Relaxed structures from a DFT study of the Al vacancy at the threading screw (c-type) dislocation in AlN (P63mc)

They can include metastable forms and reference structures, such as a clean host or a free molecule. Learned potentials proposed many of the starting structures, and made any amorphous part.

The defect in the dipole's cell (Al335N336, charge +1), relaxed in r2SCAN:
671
Lattice="17.0646 -18.8737 2.4891 20.2065 18.8737 -2.4891 0 0 9.9566" pbc="T T T"
N 26.633 11.674 -1.408
N 17.347 11.709 -1.332
N 15.783 14.425 -1.346
N 20.436 11.703 -1.201
N 23.537 11.692 -1.229
N 18.864 14.427 -1.094
Al 14.229 9.896 -1.026
N 21.978 14.409 -1.045
Al 26.665 9.873 -0.862
Al 15.801 7.226 -0.825
Al 17.337 9.906 -0.769
Al 15.77 12.599 -0.849
N 20.404 17.12 -0.797
Al 25.116 7.182 -0.732
Al 20.442 9.895 -0.65
Al 23.554 9.886 -0.683
Al 25.106 12.576 -0.669
Al 17.352 4.504 -0.555
Al 18.896 7.198 -0.645
Al 22.006 7.19 -0.613
Al 18.877 12.601 -0.622
Al 21.991 12.588 -0.571
Al 20.459 4.496 -0.461
Al 23.576 4.488 -0.505
Al 17.298 15.303 -0.511
Al 20.424 15.285 -0.39
Al 18.918 1.805 -0.229
Al 22.035 1.801 -0.217
N 4.897 4.51 -0.108
N 30.923 1.659 0.038
Al 23.598 -0.881 0.12
Al 1.765 0.884 0.093
Al 4.873 0.885 0.091
Al 35.897 0.873 0.146
N 7.97 4.617 0.094
Al 14.133 -0.928 0.202
Al 7.923 0.932 0.249
N 9.323 2.072 0.167
N 32.762 4.442 0.231
Al 26.766 -0.944 0.307
Al 32.674 0.878 0.25
N 9.594 7.212 0.397
Al 15.777 -3.584 0.496
Al 25.127 -3.574 0.516
Al 6.441 3.599 0.48
N 11.154 9.897 0.537
N 11.063 -4.506 0.605
N 11.154 4.503 0.586
N 29.802 -4.514 0.666
Al 11.057 1.497 0.668
N 29.689 4.464 0.712
Al 12.669 -3.533 0.826
Al 7.974 6.352 0.803
N 12.707 7.205 0.757
Al 26.643 -6.283 0.878
Al 28.199 -3.586 0.9
Al 31.253 3.467 0.944
Al 9.44 3.77 0.878
N 28.187 7.174 0.9
N 14.258 9.897 0.875
N 12.872 1.956 1.04
N 26.63 9.867 1.038
N 7.965 -4.492 1.062
N 14.284 4.552 1.097
N 15.818 7.21 1.077
N 17.357 9.905 1.132
N 15.807 12.605 1.055
Al 11.127 -6.29 1.186
N 9.544 -1.745 1.225
N 26.647 4.457 1.162
Al 11.114 6.303 1.163
N 25.091 7.172 1.166
N 23.54 9.89 1.219
N 25.082 12.592 1.234
Al 9.569 -8.999 1.332
Al 29.735 -6.292 1.265
N 17.354 4.471 1.346
Al 29.772 6.264 1.301
N 18.903 7.184 1.257
N 21.999 7.179 1.289
Al 12.67 8.997 1.312
N 20.446 9.897 1.252
N 18.894 12.615 1.28
N 21.987 12.603 1.33
N 4.881 -4.477 1.351
N 31.188 -1.693 1.403
N 28.229 1.698 1.395
N 20.455 4.469 1.442
N 23.56 4.462 1.397
N 17.334 15.328 1.391
Al 9.555 -3.626 1.518
N 6.406 -1.776 1.531
Al 28.217 8.973 1.481
Al 14.227 11.681 1.463
N 20.434 15.309 1.51
Al 8.008 -6.306 1.559
Al 31.257 -3.611 1.597
N 34.341 -1.717 1.615
N 15.781 1.745 1.58
N 25.13 1.744 1.593
Al 12.704 3.678 1.557
Al 14.235 6.342 1.573
Al 15.786 9.004 1.62
N 3.318 -1.767 1.671
N 18.901 1.763 1.673
N 22.022 1.761 1.687
Al 28.223 3.606 1.666
Al 26.664 6.285 1.662
Al 25.102 8.976 1.73
Al 26.644 11.647 1.673
Al 17.332 11.689 1.747
Al 17.336 6.295 1.814
Al 18.888 8.99 1.802
Al 21.995 8.987 1.841
Al 23.544 11.681 1.848
Al 15.774 14.36 1.751
Al 6.452 -3.611 1.919
Al 29.655 0.611 1.928
Al 15.777 3.604 1.915
Al 20.445 6.29 1.918
Al 23.555 6.286 1.874
Al 20.435 11.689 1.874
N 17.325 -0.934 1.993
N 20.467 -0.928 1.984
N 23.617 -0.934 2.025
N 1.766 0.927 1.994
N 4.878 0.931 1.997
N 35.9 0.938 2.044
Al 25.119 3.589 1.982
Al 18.872 14.389 1.979
Al 21.985 14.38 2.03
Al 3.336 -3.599 2.078
N 14.11 -0.979 2.122
N 7.928 0.941 2.114
Al 18.892 3.597 2.078
Al 22.006 3.594 2.098
N 26.795 -0.973 2.188
Al 7.863 -0.885 2.225
Al 10.659 -0.723 2.201
Al 14.145 0.942 2.186
N 32.684 1.055 2.16
N 18.841 -14.381 2.336
N 18.889 -3.613 2.261
N 22.017 -3.608 2.275
Al 4.869 -0.911 2.337
Al 32.824 -0.829 2.274
Al 17.33 0.907 2.337
Al 26.623 0.876 2.285
Al 20.428 17.07 2.288
N 15.703 -14.394 2.434
N 20.438 -6.291 2.439
N 15.761 -3.623 2.392
N 25.145 -3.61 2.416
Al 1.768 -0.908 2.377
Al 35.921 -0.904 2.385
Al 20.453 0.906 2.372
Al 23.568 0.907 2.37
N 10.959 0.993 2.425
N 6.46 3.624 2.386
N 17.295 -11.698 2.52
N 20.415 -11.677 2.486
N 18.868 -8.991 2.522
N 17.319 -6.305 2.494
N 23.561 -6.287 2.532
N 30.204 -1.143 2.473
N 23.518 -11.636 2.602
N 15.753 -9.015 2.638
N 21.982 -8.969 2.551
N 14.169 -11.707 2.704
N 25.107 -8.973 2.729
N 14.205 -6.346 2.696
N 12.639 -3.687 2.732
Al 15.756 -1.771 2.73
Al 18.895 -1.782 2.665
Al 22.027 -1.779 2.68
Al 3.331 1.783 2.676
N 9.546 3.698 2.739
N 8.02 6.331 2.704
N 26.676 -6.286 2.779
N 28.264 -3.616 2.813
Al 25.169 -1.784 2.79
Al 6.418 1.788 2.774
Al 34.365 1.79 2.803
Al 17.29 -15.301 2.881
Al 20.403 -15.294 2.856
N 12.633 -9.004 2.896
Al 20.448 -4.473 2.911
N 31.252 3.632 2.85
Al 18.865 -12.599 3.036
N 11.063 -11.701 3.016
Al 17.337 -4.481 2.968
Al 23.562 -4.469 2.994
Al 28.43 -1.798 3.034
Al 9.484 1.851 3.046
Al 4.896 4.49 2.967
Al 14.174 -15.318 3.058
Al 15.756 -12.609 3.143
Al 21.964 -12.581 3.078
Al 17.327 -9.904 3.148
Al 20.426 -9.883 3.107
Al 18.886 -7.184 3.071
Al 21.987 -7.168 3.095
N 11.079 -6.308 3.087
N 11.155 6.28 3.065
Al 23.519 -9.857 3.218
N 9.529 -9.001 3.231
Al 15.788 -7.213 3.197
N 29.781 -6.29 3.165
Al 14.245 -4.542 3.179
Al 26.661 -4.475 3.245
Al 7.969 4.526 3.224
N 29.732 6.285 3.203
N 12.705 8.977 3.214
Al 14.217 -9.909 3.333
Al 25.092 -7.172 3.266
Al 12.727 -1.96 3.314
Al 32.866 4.511 3.28
Al 12.645 -12.623 3.396
N 9.415 -3.73 3.387
Al 31.354 1.908 3.429
N 28.187 8.978 3.382
N 14.259 11.674 3.363
Al 26.632 -9.873 3.468
Al 12.675 -7.208 3.483
N 7.949 -6.337 3.46
N 31.344 -3.593 3.479
N 12.674 3.527 3.456
N 28.119 3.674 3.523
N 14.25 6.276 3.469
Al 9.562 7.197 3.468
N 15.805 8.98 3.519
Al 11.116 -9.907 3.636
Al 28.187 -7.187 3.578
N 26.62 6.3 3.564
N 25.079 8.982 3.631
Al 11.119 9.89 3.617
N 17.352 11.684 3.649
N 26.625 11.665 3.576
Al 11.097 -4.515 3.671
Al 29.747 -4.522 3.748
N 29.632 1.102 3.739
Al 11.072 4.497 3.683
N 17.35 6.27 3.714
N 18.899 8.98 3.703
N 21.99 8.984 3.743
N 15.81 14.358 3.651
Al 9.561 -7.213 3.846
N 6.415 -3.58 3.829
N 10.958 -1.383 3.796
N 15.793 3.563 3.807
Al 29.765 4.519 3.804
N 20.446 6.273 3.819
N 23.538 6.272 3.776
Al 12.66 7.192 3.846
N 20.439 11.698 3.777
N 23.535 11.697 3.75
N 25.088 3.57 3.887
N 18.881 14.409 3.881
N 21.983 14.409 3.934
N 3.322 -3.572 3.979
N 18.896 3.572 3.977
N 21.995 3.57 3.998
Al 28.216 7.196 3.973
Al 14.221 9.883 3.954
N 7.889 -0.871 4.073
N 32.877 -0.797 4.144
N 14.141 0.866 4.102
N 26.577 0.867 4.145
Al 14.203 4.49 4.15
Al 26.656 9.873 4.121
Al 15.776 12.56 4.148
Al 7.956 -4.597 4.177
Al 9.277 -2.056 4.208
Al 31.335 -1.85 4.168
N 4.861 -0.877 4.238
N 17.325 0.875 4.23
Al 28.036 1.965 4.24
Al 15.776 7.192 4.153
Al 25.097 7.204 4.249
Al 17.333 9.885 4.212
N 20.418 17.111 4.19
N 1.771 -0.878 4.279
N 35.941 -0.874 4.284
N 20.447 0.88 4.271
N 23.547 0.88 4.269
Al 12.489 1.774 4.267
Al 26.632 4.559 4.269
Al 18.885 7.19 4.333
Al 20.438 9.891 4.329
Al 23.547 9.893 4.297
Al 25.105 12.581 4.31
Al 4.886 -4.504 4.428
Al 17.321 4.493 4.42
Al 21.994 7.193 4.366
Al 18.88 12.588 4.358
Al 21.99 12.589 4.41
Al 20.441 4.496 4.517
Al 23.549 4.499 4.473
Al 17.315 15.268 4.47
N 15.82 -1.827 4.626
N 18.917 -1.81 4.565
N 22.041 -1.804 4.581
N 3.36 1.811 4.577
Al 15.722 1.801 4.6
Al 20.428 15.279 4.594
Al 6.415 -1.809 4.666
N 25.192 -1.804 4.681
Al 34.369 -1.796 4.703
N 6.5 1.811 4.677
Al 18.878 1.804 4.742
Al 25.09 1.817 4.712
N 34.422 1.827 4.694
N 17.29 -15.26 4.78
N 20.41 -15.26 4.758
N 20.461 -4.492 4.814
Al 3.327 -1.807 4.756
Al 21.996 1.806 4.768
N 18.868 -12.578 4.936
N 17.343 -4.509 4.868
N 23.589 -4.485 4.897
N 9.68 1.86 4.904
N 4.927 4.504 4.871
N 14.17 -15.248 4.951
N 15.748 -12.579 5.043
N 21.981 -12.564 4.98
N 17.325 -9.899 5.048
N 20.437 -9.878 5.009
N 18.891 -7.193 4.973
N 22.008 -7.176 4.997
N 28.464 -1.749 5.013
N 23.548 -9.863 5.119
N 15.788 -7.234 5.097
N 14.27 -4.618 5.076
N 26.702 -4.488 5.144
N 12.917 -2.075 5.146
Al 17.364 -0.886 5.064
Al 20.468 -0.885 5.059
Al 23.591 -0.881 5.091
Al 1.804 0.886 5.071
Al 4.918 0.882 5.08
Al 35.985 0.887 5.112
N 8.049 4.521 5.116
Al 17.285 -17.089 5.184
N 14.2 -9.894 5.233
N 25.125 -7.181 5.167
Al 14.316 -0.933 5.226
Al 26.742 -0.865 5.164
Al 8.113 0.926 5.181
N 32.869 4.569 5.181
N 12.632 -12.568 5.289
Al 18.902 -3.579 5.339
Al 32.976 0.879 5.333
N 31.514 2.001 5.267
Al 18.859 -14.395 5.412
N 26.666 -9.883 5.368
N 12.646 -7.212 5.387
Al 22.01 -3.573 5.353
N 9.608 7.204 5.367
Al 15.756 -14.394 5.514
N 11.085 -9.899 5.537
N 28.227 -7.198 5.476
Al 20.442 -6.273 5.517
Al 15.8 -3.599 5.458
Al 25.115 -3.563 5.506
Al 6.469 3.584 5.474
N 11.155 9.902 5.516
Al 17.323 -11.698 5.597
Al 20.421 -11.684 5.563
Al 18.882 -8.985 5.598
Al 21.979 -8.968 5.631
Al 17.343 -6.29 5.568
Al 23.547 -6.267 5.611
N 11.085 -4.504 5.571
N 29.797 -4.524 5.636
Al 11.183 -1.5 5.647
Al 29.88 1.253 5.643
N 11.177 4.504 5.577
Al 23.512 -11.662 5.689
Al 15.789 -9.011 5.717
N 9.532 -7.206 5.747
N 29.75 4.504 5.696
N 12.704 7.2 5.743
Al 14.22 -11.69 5.776
Al 25.085 -8.973 5.807
Al 14.267 -6.352 5.788
Al 28.198 -3.594 5.847
Al 9.574 3.532 5.801
Al 8.015 6.3 5.775
Al 26.644 -6.276 5.854
Al 12.8 -3.771 5.861
N 28.191 7.194 5.875
N 14.253 9.907 5.854
Al 12.674 -9 5.973
N 9.367 -1.958 6.021
N 31.386 -1.913 6.05
Al 31.414 3.702 5.98
N 14.272 4.49 6.033
N 15.81 7.199 6.05
N 26.64 9.892 6.021
N 15.788 12.631 6.046
Al 11.119 -11.685 6.099
N 7.954 -4.553 6.082
N 28.186 1.863 6.107
N 17.35 9.91 6.112
Al 11.125 -6.303 6.151
Al 29.731 -6.3 6.246
N 12.693 1.742 6.199
N 26.652 4.505 6.169
Al 11.113 6.288 6.154
N 18.901 7.189 6.235
N 25.093 7.191 6.151
N 20.445 9.902 6.231
N 23.541 9.899 6.198
N 25.09 12.605 6.21
Al 9.569 -8.996 6.308
N 4.881 -4.47 6.33
Al 29.76 -1.248 6.301
N 17.353 4.479 6.324
Al 29.78 6.297 6.279
N 21.999 7.185 6.268
Al 12.671 8.996 6.293
N 18.889 12.619 6.258
N 21.988 12.608 6.31
N 20.458 4.474 6.42
N 23.562 4.47 6.375
Al 14.215 11.698 6.444
N 17.318 15.329 6.365
Al 9.534 -3.678 6.541
N 15.83 1.775 6.505
Al 12.683 3.623 6.49
Al 14.23 6.304 6.528
Al 28.223 8.99 6.46
N 20.424 15.31 6.493
Al 8.002 -6.342 6.561
Al 31.291 -3.668 6.573
N 34.352 -1.762 6.606
N 6.457 -1.747 6.563
N 18.915 1.77 6.644
N 25.158 1.761 6.609
Al 28.239 3.622 6.605
Al 15.778 9.001 6.594
N 3.336 -1.763 6.659
N 22.028 1.768 6.669
Al 26.67 6.313 6.655
Al 25.106 8.994 6.711
Al 17.319 11.704 6.725
Al 26.664 11.683 6.652
Al 15.721 14.424 6.713
Al 17.335 6.3 6.792
Al 18.885 8.997 6.78
Al 21.996 8.993 6.82
Al 23.55 11.692 6.826
Al 6.458 -3.604 6.899
Al 15.784 3.611 6.892
Al 20.446 6.295 6.896
Al 23.558 6.293 6.852
Al 20.432 11.695 6.853
N 17.363 -0.932 6.971
N 20.474 -0.924 6.963
N 23.596 -0.925 6.991
N 1.8 0.927 6.973
N 4.925 0.933 6.976
N 35.972 0.929 7.011
Al 25.129 3.606 6.967
Al 18.854 14.397 6.959
Al 21.984 14.387 7.009
N 17.31 -17.059 7.081
Al 3.34 -3.596 7.062
N 14.313 -0.944 7.091
N 26.735 -0.926 7.063
N 8.136 0.977 7.102
Al 18.897 3.602 7.053
Al 22.011 3.6 7.079
N 18.898 -3.612 7.241
Al 8.093 -0.944 7.167
N 30.216 0.348 7.234
Al 11.579 0.722 7.177
Al 14.374 0.884 7.201
N 32.962 0.86 7.194
Al 26.772 0.954 7.226
N 18.866 -14.376 7.314
N 22.017 -3.605 7.255
Al 32.758 -0.986 7.296
Al 4.906 -0.908 7.321
Al 17.367 0.91 7.311
Al 20.467 0.91 7.35
Al 23.589 0.914 7.342
Al 20.398 17.078 7.255
N 15.747 -14.371 7.414
N 20.444 -6.294 7.418
N 15.781 -3.625 7.365
N 25.134 -3.589 7.403
N 11.283 -0.995 7.403
Al 1.779 -0.907 7.359
Al 35.916 -0.911 7.355
N 6.483 3.622 7.37
N 17.312 -11.688 7.499
N 20.43 -11.68 7.465
N 18.877 -8.991 7.5
N 21.992 -8.977 7.531
N 17.328 -6.306 7.471
N 23.563 -6.285 7.511
N 23.545 -11.665 7.587
N 15.765 -9.002 7.618
Al 18.914 -1.782 7.649
N 14.2 -11.667 7.679
N 25.112 -8.976 7.707
N 14.222 -6.331 7.69
N 26.673 -6.279 7.749
N 12.694 -3.699 7.721
N 28.229 -3.56 7.723
Al 22.027 -1.776 7.66
Al 25.147 -1.744 7.746
Al 3.359 1.783 7.652
Al 6.49 1.77 7.71
N 9.603 3.684 7.707
N 8.034 6.343 7.667
Al 20.426 -15.293 7.835
Al 15.824 -1.788 7.751
Al 34.441 1.754 7.812
N 31.293 3.517 7.848
Al 17.32 -15.294 7.862
N 12.64 -8.989 7.874
Al 17.348 -4.487 7.944
Al 20.453 -4.475 7.891
Al 4.908 4.484 7.948
Al 14.223 -15.288 8.024
Al 18.877 -12.595 8.015
N 11.083 -11.674 8.002
Al 23.56 -4.465 7.975
Al 12.756 -1.851 8.027
Al 31.353 1.632 8.037
Al 15.773 -12.593 8.12
Al 21.979 -12.588 8.061
Al 17.334 -9.898 8.128
Al 20.433 -9.885 8.087
Al 18.891 -7.185 8.05
Al 21.993 -7.172 8.073
N 11.083 -6.281 8.053
N 29.768 -6.255 8.144
N 29.682 -0.76 8.132
N 11.161 6.304 8.056
Al 23.532 -9.874 8.196
N 9.534 -8.978 8.21
Al 15.799 -7.206 8.184
Al 25.093 -7.174 8.244
Al 14.272 -4.525 8.206
Al 26.652 -4.469 8.219
Al 28.086 -1.766 8.224
Al 7.997 4.54 8.154
N 29.738 6.233 8.18
N 12.712 8.993 8.191
Al 14.23 -9.886 8.315
Al 9.514 1.958 8.291
Al 32.874 4.439 8.294
N 14.262 11.686 8.341
Al 12.69 -12.561 8.384
Al 26.636 -9.88 8.445
N 9.562 -3.528 8.441
N 12.825 3.726 8.36
N 14.291 6.333 8.429
N 28.193 8.961 8.361
Al 12.679 -7.194 8.457
N 7.987 -6.277 8.457
N 31.273 -3.471 8.485
N 28.213 3.472 8.52
Al 9.565 7.203 8.451
N 15.816 9.003 8.493
Al 11.121 -9.887 8.618
Al 28.185 -7.177 8.557
Al 11.144 4.512 8.643
N 26.651 6.252 8.553
N 25.091 8.971 8.61
Al 11.122 9.894 8.593
Al 11.167 -4.496 8.668
Al 29.711 -4.466 8.725
N 17.363 6.281 8.695
N 18.901 8.989 8.682
N 21.994 8.983 8.721
Al 9.577 -7.191 8.837
N 6.44 -3.564 8.792
N 11.282 1.38 8.773
N 15.825 3.578 8.802
Al 29.805 4.445 8.774
N 20.455 6.275 8.797
N 23.551 6.265 8.752
Al 12.679 7.209 8.812
N 25.115 3.553 8.861
N 3.331 -3.57 8.961
N 14.351 0.869 9.048
N 18.917 3.572 8.953
N 22.015 3.569 8.978
Al 28.232 7.173 8.959
Al 8.031 -4.49 9.135
N 8.091 -0.867 9.084
N 26.779 0.857 9.145
Al 14.283 4.595 9.148
N 4.902 -0.876 9.215
N 32.657 -0.917 9.217
N 17.383 0.876 9.212
N 20.479 0.879 9.25
N 23.601 0.873 9.239
Al 12.963 2.053 9.184
Al 26.692 4.478 9.228
Al 9.74 -1.777 9.252
N 1.762 -0.88 9.259
N 35.881 -0.875 9.254
Al 4.908 -4.49 9.405
Al 30.931 -1.692 9.384
Al 28.293 1.836 9.497
Al 6.507 -1.801 9.583
N 18.899 -1.807 9.551
N 22.041 -1.801 9.564
N 3.319 1.809 9.552
N 6.418 1.826 9.607
Al 15.826 1.807 9.64
Al 25.179 1.787 9.644
N 20.424 -15.259 9.736
Al 3.342 -1.802 9.725
N 15.749 -1.811 9.654
N 25.192 -1.789 9.664
Al 34.286 -1.789 9.668
N 34.282 1.782 9.715
N 17.305 -15.265 9.763
N 17.321 -4.501 9.848
N 20.455 -4.489 9.793
N 14.188 -15.283 9.926
N 18.869 -12.576 9.916
N 23.588 -4.485 9.876
N 12.566 -1.862 9.884
N 15.748 -12.585 10.021
N 21.986 -12.568 9.961
N 17.317 -9.893 10.029
N 20.435 -9.878 9.988
N 18.882 -7.189 9.952
N 22.004 -7.176 9.974
N 28.291 -1.922 10.03
Al 20.464 -0.885 10.039
N 23.548 -9.863 10.094
N 15.763 -7.209 10.083
N 25.122 -7.187 10.145
N 14.194 -4.523 10.098
N 26.707 -4.519 10.12
Al 17.333 -0.883 10.054
Al 17.312 -17.096 10.167
N 14.193 -9.902 10.216
N 12.633 -12.617 10.287
N 26.668 -9.879 10.346
Al 18.891 -3.578 10.317
Al 22.009 -3.573 10.332
Al 18.867 -14.395 10.391
N 12.631 -7.209 10.357
Al 15.758 -14.403 10.487
Al 20.423 -11.685 10.541
N 11.083 -9.913 10.517
N 28.231 -7.196 10.456
Al 20.438 -6.272 10.495
Al 17.32 -11.697 10.575
Al 18.878 -8.983 10.577
Al 21.979 -8.968 10.607
Al 17.331 -6.283 10.551
Al 23.547 -6.269 10.588
Al 23.518 -11.662 10.658
Al 15.776 -9 10.697
N 9.535 -7.204 10.735
Al 14.215 -11.706 10.762
Al 25.084 -8.974 10.784
Al 14.226 -6.302 10.761
Al 12.668 -8.998 10.952
Al 11.117 -11.708 11.076
N 17.249 -17.074 12.071
